Relaxed surfaces of LaNb7O12 (P21/c)

Miller indices refer to the conventional cell with roughly a = 10.9 Å, b = 9.3 Å, c = 10.4 Å, beta = 104.4°. A slab's termination, or an adsorbate's site, needn't be the most stable one. Unless it was free, the lattice is the bulk crystal's, which may come from another functional.

A (011) slab (8 La, 56 Nb and 96 O atoms), relaxed in r2SCAN+rVV10 with the first 64 atoms held:
160
Lattice="10.7695 0 0 2.5517 13.5738 0 0 0 29.6577" pbc="T T F"
Nb 5.135 3.603 12.142
Nb 1.175 0.056 12.185
O 4.502 1.517 12.391
O 8.323 5.041 12.389
O 5.778 8.296 12.382
Nb 7.79 3.043 12.574
Nb 4.358 9.924 12.57
O 3.228 11.592 12.748
O 7.446 0.974 12.942
O 11.238 4.518 12.931
O 8.721 7.701 12.877
Nb 7.517 9.365 12.861
Nb 9.902 6.114 12.972
O 6.25 11.026 13.025
Nb 10.863 2.453 13.095
O 3.243 3.963 13.279
O 11.639 7.111 13.377
O 10.363 0.426 13.487
Nb 2.767 1.917 13.506
O 9.026 10.633 13.549
O 6.265 3.64 13.82
O 4.989 13.473 13.845
O 3.713 6.711 13.871
Nb 2.45 8.377 13.855
O 11.94 10.049 14.025
O 9.067 2.636 14.276
La 7.323 12.715 14.368
Nb 8.626 0.745 14.516
O 3.979 9.626 14.542
La 6.047 6.125 14.583
O 1.297 2.589 14.764
O 9.494 5.642 14.829
O 10.769 12.429 14.829
O 6.921 8.695 14.894
O 4.239 1.658 15.116
La 2.17 5.159 15.075
Nb 10.361 10.539 15.142
La 3.446 12.143 15.289
O 9.92 8.648 15.382
O 7.047 1.235 15.633
Nb 5.767 2.907 15.802
O 4.504 4.573 15.786
O 1.952 7.645 15.838
O 5.78 11.385 15.813
O 9.962 0.651 16.109
Nb 5.451 9.368 16.151
O 8.624 10.858 16.171
O 7.348 4.173 16.281
O 4.975 7.321 16.379
O 1.967 0.258 16.633
Nb 8.125 8.831 16.563
Nb 9.086 5.171 16.686
O 7.75 6.766 16.726
O 11.542 10.31 16.716
Nb 0.701 1.919 16.797
O 10.266 3.583 16.781
O 7.541 13.266 16.909
Nb 3.859 1.36 17.087
Nb 11.197 8.242 17.084
O 2.44 2.988 17.276
O 10.664 6.243 17.268
O 3.715 9.767 17.267
Nb 3.082 7.681 17.515
Nb 7.043 11.228 17.472
O 6.887 2.323 8.183
La 8.808 13.439 8.271
O 6.754 9.157 8.38
O 10.064 3.015 8.702
O 9.593 8.601 8.897
La 3.327 5.826 9.032
Nb 8.353 10.118 8.967
O 7.312 11.973 8.993
O 1.971 1.584 9.088
O 5.541 5.072 9.099
Nb 10.379 4.814 9.307
Nb 5.498 3.088 9.391
O 8.444 4.744 9.443
O 1.956 7.852 9.378
O 10.014 11.569 9.468
O 4.972 1.071 9.645
O 1.41 4.333 9.639
Nb 8.133 2.696 9.78
O 4.542 7.623 9.911
O 7.841 0.555 9.963
O 12.787 10.934 10.041
Nb 3.231 9.239 10.066
Nb 0.475 2.091 10.227
Nb 6.424 8.728 10.223
Nb 11.644 12.515 10.263
O 10.563 0.151 10.446
O 7.468 7.051 10.381
O 3.754 3.51 10.517
O 4.982 10.305 10.554
Nb 3.035 1.421 10.7
Nb 6.929 5.052 10.695
Nb 9.094 8.184 10.722
O 10.39 6.282 10.884
Nb 6.733 11.434 10.924
O 5.327 13.057 11.054
Nb 6.223 1.136 11.347
O 2.627 6.004 11.259
Nb 12.145 7.667 11.339
O 9.437 2.489 11.473
O 10.783 9.281 11.468
Nb 9.383 10.908 11.505
Nb 1.99 3.923 11.639
O 8.236 12.607 11.721
Nb 4.088 7.255 11.953
O 11.169 12.113 11.991
O 5.466 5.607 12.065
Nb 12.478 10.351 12.083
Nb 6.53 0.882 17.618
O 2.725 5.693 17.641
Nb 4.143 4.052 17.731
O 2.55 12.255 17.868
O 10.365 12.775 17.901
Nb 6.206 7.404 17.96
Nb 9.586 0.283 18.156
O 8.24 1.984 18.188
O 9.491 8.684 18.243
Nb 6.865 3.592 18.291
Nb 1.988 10.148 18.324
O 5.641 5.296 18.424
O 8.667 4.813 18.634
O 5.416 11.82 18.571
Nb 4.055 13.427 18.736
Nb 9.914 3.136 18.901
Nb 1.272 6.251 19.026
Nb 5.155 9.879 18.962
O 3.233 0.992 19.109
O 4.511 7.772 19.166
O 8.349 11.227 19.181
O 11.511 4.252 19.305
Nb 1.832 2.591 19.443
Nb 7.732 9.283 19.389
Nb 4.981 2.074 19.588
O 7.314 7.125 19.602
O 11.207 10.709 19.553
O 6.18 0.411 19.692
O 3.711 3.715 19.775
Nb 9.794 12.354 19.83
Nb 10.871 8.645 19.882
O 3.22 10.234 20.014
O 11.667 13.336 20.066
O 6.313 3.43 20.261
O 10.421 6.574 20.258
Nb 2.741 8.201 20.282
O 9.432 2.449 20.605
O 2.717 6.24 20.574
O 6.218 9.638 20.563
O 3.504 12.933 20.635
La 5.168 5.463 20.69
Nb 10.817 1.121 20.818
Nb 8.596 6.781 20.911
O 8.961 8.597 21.174
O 1.615 2.123 21.326
La 12.457 11.395 21.441
O 12.094 8.96 21.484
O 10.126 11.918 21.569
O 7.432 5.926 22.003

A (010) slab (8 La, 56 Nb and 96 O atoms), relaxed in r2SCAN+rVV10:
160
Lattice="10.3153 0 0 -2.664 10.4348 0 0 0 34.4054" pbc="T T F"
O 6.12 1.57 7.92
O 3.545 2.928 7.89
O 6.148 4.512 8.003
O 3.425 5.975 8.043
O 0.723 7.362 8.035
O 3.161 8.87 7.988
O 2.919 0.075 8.83
Nb 4.49 1.538 8.843
Nb 4.444 4.299 8.933
Nb 6.845 3.023 9.027
Nb 1.716 6.093 9.104
Nb 4.05 7.566 9.086
Nb 1.554 8.794 9.069
O 7.591 10.337 10.077
O 2.597 4.53 10.244
O 7.865 1.569 10.308
O 7.827 4.478 10.307
O -0.012 5.802 10.339
O 5.14 6.004 10.254
O 5.054 9.007 10.259
O 2.469 10.427 10.301
Nb 1.733 0.054 10.383
O 1.942 1.922 10.388
La 8.106 6.775 10.406
O -0.355 8.591 10.372
La -0.216 3.399 10.704
Nb 5.924 1.626 11.349
Nb 3.471 3.001 11.327
Nb 5.843 10.429 11.288
Nb 5.977 4.365 11.354
Nb 3.231 8.867 11.411
Nb 3.349 6.126 11.468
Nb 0.894 7.363 11.471
O 1.884 0.031 12.444
O 6.994 0.041 12.434
O 9.483 1.591 12.445
O 6.869 6.096 12.443
O 1.542 3.115 12.529
O -1.049 7.413 12.482
O 6.809 8.998 12.456
O 4.281 4.431 12.591
O 4.23 1.563 12.674
O -0.915 4.442 12.67
O 1.573 8.934 12.694
O 6.687 3.007 12.755
O 1.758 6.043 12.807
O 4.106 7.51 12.759
Nb 0.808 1.618 13.736
Nb 8.436 6.116 13.749
Nb 6.022 7.497 13.739
Nb -1.865 8.879 13.69
Nb 3.633 0.008 13.821
Nb 8.616 2.907 13.853
Nb 0.821 4.384 13.885
La 4.871 3.471 14.686
O 2.619 1.514 14.793
O -0.088 9.04 14.811
O 5.156 0.024 14.864
O 5.145 5.958 14.873
O 7.643 10.431 14.866
O 7.724 1.442 14.956
O 2.574 4.46 14.959
O 7.746 4.476 14.952
O -0.071 5.953 14.954
La 2.897 6.94 14.988
O 5.03 8.862 14.964
Nb 1.677 2.915 16.044
Nb 6.87 6.071 16.03
Nb -0.949 7.548 15.973
Nb 6.874 8.815 16.039
Nb 4.22 10.418 15.995
Nb 9.549 1.547 16.076
Nb -0.753 4.287 16.189
O 3.621 2.892 16.986
O 6.013 4.292 16.998
O 0.989 7.428 17.037
O 6.053 1.391 17.117
O 3.364 8.894 17.07
O 5.796 10.381 17.077
O 3.446 6.037 17.173
O 8.604 6.037 17.233
O 0.895 1.391 17.288
O -1.794 8.894 17.336
O 0.638 10.381 17.328
O 8.779 2.892 17.419
O 0.856 4.292 17.408
O 6.147 7.428 17.368
Nb 4.404 4.287 18.216
Nb 4.391 1.547 18.33
Nb 6.834 2.915 18.361
Nb 1.712 6.071 18.376
Nb 4.209 7.548 18.432
Nb 1.716 8.815 18.366
Nb -0.937 10.418 18.411
O 2.567 1.442 19.449
O 7.732 4.46 19.446
La 8.054 6.94 19.418
O -0.128 8.862 19.441
O -0.001 0.024 19.541
O 2.588 4.476 19.454
O -0.012 5.958 19.533
O 5.087 5.953 19.451
O 2.486 10.431 19.539
O 7.777 1.514 19.613
O 5.07 9.04 19.595
La -0.287 3.471 19.72
Nb 5.978 4.384 20.521
Nb 8.791 0.008 20.584
Nb 3.458 2.907 20.552
Nb 5.965 1.618 20.669
Nb 3.278 6.116 20.656
Nb 0.865 7.497 20.667
Nb 3.292 8.879 20.716
O 6.916 6.043 21.598
O -1.052 7.51 21.647
O 9.387 1.563 21.731
O 1.529 3.007 21.651
O 4.242 4.442 21.735
O 6.73 8.934 21.711
O -0.876 4.431 21.814
O 6.699 3.115 21.876
O 4.109 7.413 21.924
O 1.651 8.998 21.949
O 1.836 0.041 21.971
O 7.042 0.031 21.962
O 4.326 1.591 21.96
O 1.711 6.096 21.962
Nb 8.507 6.126 22.937
Nb 6.052 7.363 22.935
Nb -1.927 8.867 22.994
Nb 0.767 1.626 23.056
Nb 8.629 3.001 23.078
Nb 0.819 4.365 23.052
Nb 0.685 10.429 23.117
La 4.942 3.399 23.702
Nb 6.891 0.054 24.022
O 7.099 1.922 24.017
La 2.948 6.775 23.999
O 4.802 8.591 24.034
O 2.707 1.569 24.098
O 2.67 4.478 24.098
O 5.146 5.802 24.066
O -0.104 9.007 24.146
O 7.626 10.427 24.104
O 7.755 4.53 24.162
O -0.018 6.004 24.152
O 2.434 10.337 24.329
Nb 6.873 6.093 25.302
Nb -1.108 7.566 25.319
Nb 6.712 8.794 25.337
Nb 1.687 3.023 25.378
Nb -0.713 4.299 25.472
O 8.076 0.075 25.575
Nb 9.648 1.538 25.562
O 0.99 4.512 26.402
O 8.583 5.975 26.363
O 5.88 7.362 26.371
O -1.996 8.87 26.417
O 0.962 1.57 26.485
O 8.702 2.928 26.515

A (011) slab (8 La, 56 Nb and 96 O atoms), relaxed in r2SCAN+rVV10 with the first 60 atoms held:
160
Lattice="10.7695 0 0 2.5517 13.5738 0 0 0 29.1655" pbc="T T F"
O 4.502 1.517 12.145
O 8.323 5.041 12.143
O 5.778 8.296 12.136
Nb 7.79 3.043 12.328
Nb 4.358 9.924 12.324
O 3.228 11.592 12.502
O 8.721 7.701 12.631
Nb 7.517 9.365 12.615
O 7.446 0.974 12.696
O 11.238 4.518 12.685
Nb 9.902 6.114 12.726
Nb 10.863 2.453 12.849
O 6.25 11.026 12.779
O 3.243 3.963 13.033
O 11.639 7.111 13.131
O 10.363 0.426 13.241
Nb 2.767 1.917 13.26
O 9.026 10.633 13.303
O 6.265 3.64 13.574
O 3.713 6.711 13.625
Nb 2.45 8.377 13.609
O 4.989 13.473 13.599
O 11.94 10.049 13.779
O 9.067 2.636 14.03
La 7.323 12.715 14.122
Nb 8.626 0.745 14.27
La 6.047 6.125 14.337
O 3.979 9.626 14.296
O 1.297 2.589 14.518
O 9.494 5.642 14.583
O 6.921 8.695 14.648
O 10.769 12.429 14.583
La 2.17 5.159 14.829
O 4.239 1.658 14.87
Nb 10.361 10.539 14.896
La 3.446 12.143 15.043
O 9.92 8.648 15.136
O 7.047 1.235 15.387
O 4.504 4.573 15.54
Nb 5.767 2.907 15.556
O 1.952 7.645 15.592
O 5.78 11.385 15.567
O 9.962 0.651 15.863
Nb 5.451 9.368 15.905
O 8.624 10.858 15.924
O 7.348 4.173 16.034
O 4.975 7.321 16.133
Nb 8.125 8.831 16.317
O 1.967 0.258 16.387
Nb 9.086 5.171 16.44
O 10.266 3.583 16.535
O 7.75 6.766 16.48
O 11.542 10.31 16.47
Nb 0.701 1.919 16.551
O 7.541 13.266 16.663
Nb 3.859 1.36 16.841
Nb 11.197 8.242 16.838
O 2.44 2.988 17.03
O 10.664 6.243 17.022
O 3.715 9.767 17.021
O 7.025 2.618 7.916
O 12.534 12.777 8.015
O 6.625 9.197 8.107
O 10.191 3.026 8.52
Nb 8.141 10.329 8.586
La 3.414 5.824 8.723
La 4.026 12.524 8.744
O 1.873 1.22 8.847
O 9.46 8.891 8.772
O 6.885 11.83 8.81
O 5.556 5.052 8.88
Nb 5.541 2.994 9.077
Nb 10.454 4.8 9.126
O 1.926 7.838 9.132
O 1.547 4.536 9.232
O 9.936 11.49 9.226
O 8.523 4.773 9.304
O 4.92 1.104 9.463
Nb 8.148 2.716 9.495
Nb 11.499 12.586 9.521
O 4.572 7.603 9.673
O 7.929 0.619 9.763
Nb 3.204 9.175 9.833
O 2.157 10.921 9.802
Nb 6.403 8.72 9.984
Nb 0.383 1.962 10.057
O 7.443 7.05 10.105
O 3.738 3.48 10.244
O 4.953 10.333 10.275
Nb 6.908 5.024 10.438
O 13.282 13.551 10.358
Nb 3.054 1.476 10.494
Nb 9.042 8.178 10.465
O 10.343 6.36 10.668
Nb 6.751 11.427 10.739
O 5.267 13.015 10.759
Nb 6.263 1.117 10.99
O 2.637 6.003 11.023
Nb 12.146 7.665 11.103
O 10.755 9.294 11.191
O 9.47 2.458 11.259
Nb 1.982 3.924 11.332
Nb 9.428 10.995 11.252
O 11.21 12.067 11.482
O 8.256 12.603 11.532
Nb 4.08 7.227 11.714
O 5.456 5.577 11.822
Nb 12.476 10.391 11.784
Nb 5.126 3.551 11.901
Nb 1.171 0.059 12.015
Nb 7.061 11.211 17.192
O 2.766 5.698 17.342
Nb 3.08 7.719 17.269
Nb 6.509 0.911 17.35
O 10.348 12.713 17.443
Nb 4.134 4.045 17.478
O 2.541 12.235 17.636
Nb 6.199 7.39 17.709
Nb 9.598 0.359 17.899
O 8.213 1.991 17.965
O 9.441 8.669 17.99
Nb 6.87 3.613 18.059
O 5.624 5.293 18.167
Nb 1.961 10.154 18.185
O 5.483 11.81 18.39
Nb 4.003 13.423 18.39
O 8.603 4.976 18.551
Nb 5.121 9.791 18.638
Nb 9.928 3.048 18.741
Nb 1.334 6.213 18.757
O 3.282 0.908 18.887
O 4.514 7.786 18.912
O 11.549 4.2 19.056
Nb 7.74 9.223 19.14
O 8.251 11.262 19.058
Nb 1.825 2.54 19.198
Nb 10.05 12.296 19.212
O 6.145 0.296 19.408
Nb 5.03 2.075 19.35
O 10.96 10.62 19.401
O 3.731 3.676 19.52
O 7.031 7.159 19.508
Nb 10.867 8.525 19.71
O 3.293 10.157 19.711
O 11.535 13.338 19.884
O 6.319 3.414 20.013
O 10.544 6.444 19.983
Nb 2.716 8.236 20.102
O 2.806 6.199 20.259
Nb 8.62 6.369 20.276
O 6.234 9.999 20.331
Nb 10.715 0.999 20.419
La 5.074 5.495 20.416
O 3.994 12.955 20.377
La 6.148 12.326 20.49
O 9.525 2.568 20.553
O 8.938 8.275 20.69
O 1.544 2.037 21.011
O 12.012 8.644 21.268
O 7.75 5.579 21.583

A (111) slab (8 La, 56 Nb and 96 O atoms), relaxed in r2SCAN+rVV10 with the first 66 atoms held:
160
Lattice="13.8116 0 0 4.1179 13.5418 0 0 0 27.8988" pbc="T T F"
O 9.587 4.403 11.718
Nb 7.371 10.038 11.72
Nb 9.739 2.256 11.843
Nb 7.583 0.497 11.879
O 11.838 2.185 11.991
Nb 9.244 8.019 12.04
O 11.414 11.995 12.203
Nb 11.548 0.148 12.342
O 13.436 9.688 12.337
Nb 13.44 11.925 12.314
O 8.709 11.601 12.404
O 15.607 11.595 12.411
Nb 15.535 9.497 12.489
Nb 4.036 1.634 12.692
O 17.822 13.268 12.671
Nb 13.159 3.598 12.759
O 15.146 7.51 12.795
O 3.766 9.37 12.806
O 10.648 9.353 12.827
O 5.938 11.245 12.941
O 3.627 5.356 13.106
Nb 1.294 1.154 13.175
La 12.458 7.686 13.256
O 7.734 8.777 13.269
La 5.359 7.548 13.423
O 7.654 4.852 13.516
O 14.501 4.81 13.567
O 10.056 6.722 13.58
Nb 7.337 12.671 13.574
O 5.501 2.868 13.705
O 2.661 2.612 13.949
O 9.566 2.612 13.949
O 11.814 4.48 13.939
Nb 9.751 4.706 13.856
Nb 9.382 0.518 14.042
O 7.319 0.743 13.96
O 13.632 2.356 14.194
O 4.632 0.414 14.332
Nb 2.102 6.094 14.325
O 13.195 12.043 14.318
O 11.479 0.372 14.383
La 4.08 11.218 14.475
O 15.516 9.988 14.63
La 10.792 11.079 14.643
Nb 4.028 4.07 14.724
O 5.812 13.409 14.793
O 3.501 7.52 14.958
Nb 5.974 1.625 15.14
O 5.673 9.395 15.093
O 12.603 9.412 15.072
O 8.105 11.256 15.104
Nb 1.285 3.589 15.206
O 5.429 5.497 15.228
Nb 7.716 9.269 15.41
O 7.644 7.17 15.488
O 14.542 7.164 15.495
Nb 7.585 5.075 15.557
Nb 9.811 6.841 15.585
O 9.815 9.077 15.562
O 11.836 6.77 15.696
O 7.295 3.038 15.908
Nb 14.007 10.746 15.859
Nb 11.55 4.727 16.02
Nb 9.394 2.968 16.056
O 9.546 0.82 16.181
Nb 15.88 8.728 16.179
O 9.868 9.911 7.973
O 11.842 5.745 8.403
O 6.864 9.184 8.438
La 11.565 11.643 8.624
O 8.884 7.06 8.772
Nb 8.22 10.403 9.066
Nb 10.099 8.451 9.342
O 3.574 0.779 9.355
O 9.64 11.937 9.742
O 7.776 0.119 9.793
La 12.71 1.988 9.806
O 10.258 2.081 9.84
Nb 7.473 7.922 9.824
O 0.679 0.455 9.888
O 2.59 5.405 10.003
Nb 12.322 6.133 10.013
O 13.849 7.369 9.966
O 11.657 9.81 10.033
O 3.938 10.857 10.038
Nb 9.731 0.189 10.153
O 13.639 11.604 10.211
O 15.913 13.419 10.221
Nb 13.904 9.457 10.276
Nb 15.874 11.207 10.338
O 6.896 11.54 10.251
Nb 2.25 1.579 10.53
Nb 3.87 9.034 10.837
Nb 8.189 13.164 10.83
O 12.743 4.538 10.928
O 5.814 4.843 10.89
Nb 15.748 7.244 10.864
O 11.024 7.171 10.98
Nb 3.939 4.963 11.201
O 5.926 8.725 11.166
O 3.534 3.095 11.251
O 4.002 7.041 11.323
Nb 10.073 10.523 11.285
Nb 5.449 12.63 11.313
O 7.857 6.53 11.42
O 5.498 0.766 11.625
O 7.683 2.602 11.595
O 14.45 2.555 11.617
Nb 7.654 4.583 11.674
Nb 11.479 0.685 16.208
O 4.694 2.685 16.246
O 11.47 2.642 16.313
O 13.631 4.477 16.258
O 1.786 2.112 16.572
Nb 3.982 6.147 16.591
Nb 13.208 8.203 16.591
O 15.339 12.293 16.623
O 6.757 0.595 16.672
O 12.292 11.52 16.692
O 13.346 0.349 16.805
O 3.47 10.094 16.76
O 5.656 11.765 16.832
Nb 1.414 0.237 16.904
O 3.665 0.063 16.982
Nb 15.055 5.579 17.122
Nb 7.731 11.413 17.144
O 5.334 7.637 17.324
Nb 5.593 9.674 17.307
O 9.838 11.403 17.29
Nb 3.087 3.604 17.398
O 7.314 5.302 17.611
Nb 9.512 9.339 17.636
Nb 9.385 5.039 17.74
O 9.48 7.196 17.671
O 2.494 7.25 17.675
Nb 7.289 7.563 17.727
O 11.683 8.948 17.723
Nb 11.114 12.719 17.937
O 8.925 3.134 18.033
O 4.641 4.794 17.963
Nb 15.877 10.792 17.969
O 11.313 5.197 18.107
La 6.287 3.18 18.174
O 13.552 6.891 18.232
Nb 12.937 10.35 18.452
O 1.735 4.415 18.56
O 1.805 0.374 18.735
Nb 3.795 0.288 18.82
Nb 14.905 8.403 18.841
O 4.112 2.151 18.932
O 5.791 0.023 19.122
O 12.502 12.247 19.119
O 5.477 9.985 19.22
O 7.746 11.877 19.228
La 11.484 7.341 19.366
Nb 7.422 9.731 19.39
O 7.294 7.753 19.621
O 9.664 9.267 19.57
O 16.06 9.806 19.601
O 13.226 8.972 19.883

A (101) slab (8 La, 56 Nb and 96 O atoms), relaxed in r2SCAN+rVV10:
160
Lattice="9.1845 0 0 0 16.6538 0 0 0 30.435" pbc="T T F"
O 2.441 6.634 8.026
O 3.712 9.764 8.078
O 4.538 0.321 8.594
Nb 3.716 5.196 8.659
O 2.353 12.21 8.917
O 4.592 3.333 9.148
Nb 3.464 7.984 9.077
O 2.113 15.126 9.145
Nb 3.601 10.916 9.532
O 7.215 6.253 9.627
Nb 5.606 1.539 9.662
La 0.428 6.316 9.769
Nb 1.393 13.64 9.846
O 1.918 1.456 9.853
O 2.291 4.678 9.991
O 9.122 8.972 9.99
O 4.977 12.127 10.021
Nb 6.017 4.8 10.118
Nb 3.383 16.63 10.119
O 7.078 0.318 10.331
Nb 5.705 7.535 10.433
O 0.041 12.087 10.376
O 4.495 9.294 10.482
O 2.272 7.462 10.639
Nb 3.256 2.679 10.682
O 6.918 2.957 10.675
O 4.634 14.957 10.762
O 0.082 14.765 10.933
Nb 8.089 10.502 10.962
Nb 3.612 5.939 11.144
O 2.414 10.512 11.105
La 8.975 1.634 11.318
Nb 5.484 13.368 11.512
O 2.246 13.467 11.511
Nb 1.069 8.99 11.625
O 6.787 8.954 11.563
O 4.565 4.232 11.736
O 9.159 4.298 11.736
Nb 5.74 16.476 11.754
O 6.747 11.829 11.955
O 2.159 16.241 11.967
O 9.149 7.229 12.219
Nb 1.087 11.719 12.155
O 2.08 2.486 12.348
O 4.66 7.282 12.274
O 6.711 14.576 12.314
Nb 5.618 2.593 12.369
Nb 0.895 14.895 12.6
Nb 3.396 0.984 12.834
Nb 8.001 5.521 12.904
La 4.429 9.605 12.896
O 6.966 1.106 12.952
O 2.453 5.521 12.963
O 4.562 13.072 13.122
Nb 7.919 8.783 13.177
O 2.267 8.569 13.305
O 0.028 13.147 13.289
Nb 1.083 4.02 13.469
O 9.067 16.178 13.484
O 6.658 4.158 13.559
Nb 7.972 11.504 13.633
O 4.569 16.053 13.584
O 2.411 11.365 13.739
O 6.849 6.964 13.941
O 9.058 2.387 13.979
Nb 1.178 6.746 13.963
O 4.512 2.328 14.089
O 6.641 9.987 14.201
Nb 1.047 9.963 14.29
O 2.112 14.393 14.274
Nb 5.734 14.494 14.322
La 4.697 5.938 14.361
Nb 8.019 0.782 14.733
O 2.354 0.818 14.766
O 9.136 8.275 14.916
Nb 3.45 12.909 14.863
O 7.005 12.989 14.885
O 4.498 8.278 15.026
Nb 7.991 3.856 15.088
O 2.358 3.671 15.169
Nb 3.399 15.668 15.347
O 6.95 15.853 15.266
O 9.09 11.245 15.409
O 2.413 6.535 15.55
O 4.544 11.249 15.519
Nb 8.042 6.614 15.572
Nb 3.426 2.088 15.702
O 6.946 2.052 15.669
Nb 1.142 5.03 16.113
Nb 5.639 9.56 16.145
La 0.105 13.585 16.074
O 6.704 5.13 16.161
O 2.049 9.537 16.234
O 9.104 0.541 16.346
O 4.466 0.482 16.456
O 2.256 12.559 16.493
Nb 5.77 12.777 16.472
O 7.003 8.159 16.696
Nb 3.38 8.019 16.802
O 9.162 3.47 16.851
O 2.066 15.366 16.876
O 4.475 3.346 16.951
Nb 5.676 15.503 16.966
O 4.621 6.377 17.146
O 6.859 10.955 17.13
O 9.154 6.452 17.313
Nb 3.327 10.74 17.258
O 2.374 1.764 17.483
La 9.021 9.919 17.539
Nb 3.408 14.003 17.531
O 7.045 14.002 17.472
Nb 7.988 1.886 17.601
Nb 5.487 4.629 17.835
Nb 1.026 0.276 18.066
O 6.673 0.384 18.087
O 2.118 4.947 18.12
O 0.068 12.242 18.161
O 4.557 12.294 18.216
Nb 5.68 7.804 18.28
O 6.752 3.283 18.468
O 2.155 7.694 18.48
Nb 1.147 3.047 18.681
O 4.566 15.226 18.699
O 9.158 15.292 18.699
Nb 5.662 10.533 18.81
O 6.838 6.057 18.924
Nb 0.891 6.156 18.923
O 2.195 10.57 18.872
La 4.383 1.235 19.117
O 7.006 9.012 19.33
Nb 8.204 13.584 19.291
O 4.674 4.758 19.502
Nb 3.496 9.022 19.473
O 0.041 4.566 19.673
Nb 7.848 0.191 19.753
O 6.865 12.061 19.796
O 2.326 16.567 19.76
O 9.087 10.229 19.952
Nb 1.113 11.989 20.002
O 2.486 2.552 20.104
O 4.633 7.437 20.059
Nb 7.975 2.893 20.316
Nb 1.424 14.724 20.317
O 0.384 7.397 20.414
O 4.53 10.552 20.445
O 6.883 14.846 20.444
O 6.511 1.414 20.582
Nb 5.985 5.883 20.589
La 5.02 13.208 20.665
Nb 1.014 1.331 20.773
O 2.623 13.271 20.808
Nb 8.194 8.607 20.903
O 6.705 4.397 21.29
O 0 16.19 21.287
Nb 8.057 11.54 21.358
O 6.945 7.314 21.517
O 9.131 2.549 21.84
Nb 8.308 14.327 21.776
O 8.305 9.759 22.357
O 7.033 12.889 22.409
